Relaxed surfaces of LaSr3Ti4N8 (Pmm2)

Miller indices refer to the conventional cell with roughly a = 4.0 Å, b = 7.4 Å, c = 7.7 Å. A slab's termination, or an adsorbate's site, needn't be the most stable one. Unless it was free, the lattice is the bulk crystal's, which may come from another functional.

A (001) slab (2 La, 16 N, 6 Sr and 8 Ti atoms), relaxed in r2SCAN with the first 9 atoms held:
32
Lattice="4.0362 0 0 0 7.4133 0 0 0 28.5118" pbc="T T F"
N 2.018 1.743 12.915
N 2.018 5.67 12.915
La 0 0 13.034
Sr 0 3.707 13.005
N 0 0 15.477
Sr 2.018 1.861 15.509
Sr 2.018 5.552 15.509
N 0 3.707 15.628
Ti 0 0 17.378
Sr 2.018 1.85 7.697
Sr 2.018 5.563 7.697
N 0 0 7.919
N 0 3.707 7.972
Ti 0 0 9.729
Ti 0 3.707 9.78
N 2.018 0 10.183
N 2.018 3.707 10.285
N 0 1.834 10.653
N 0 5.579 10.653
Ti 2.018 1.836 11.043
Ti 2.018 5.577 11.043
Ti 0 3.707 17.469
N 2.018 0 17.685
N 2.018 3.707 17.968
N 0 1.794 18.316
N 0 5.619 18.316
Ti 2.018 1.815 18.688
Ti 2.018 5.598 18.688
N 2.018 1.682 20.541
N 2.018 5.731 20.541
La 0 0 20.693
Sr 0 3.707 20.725
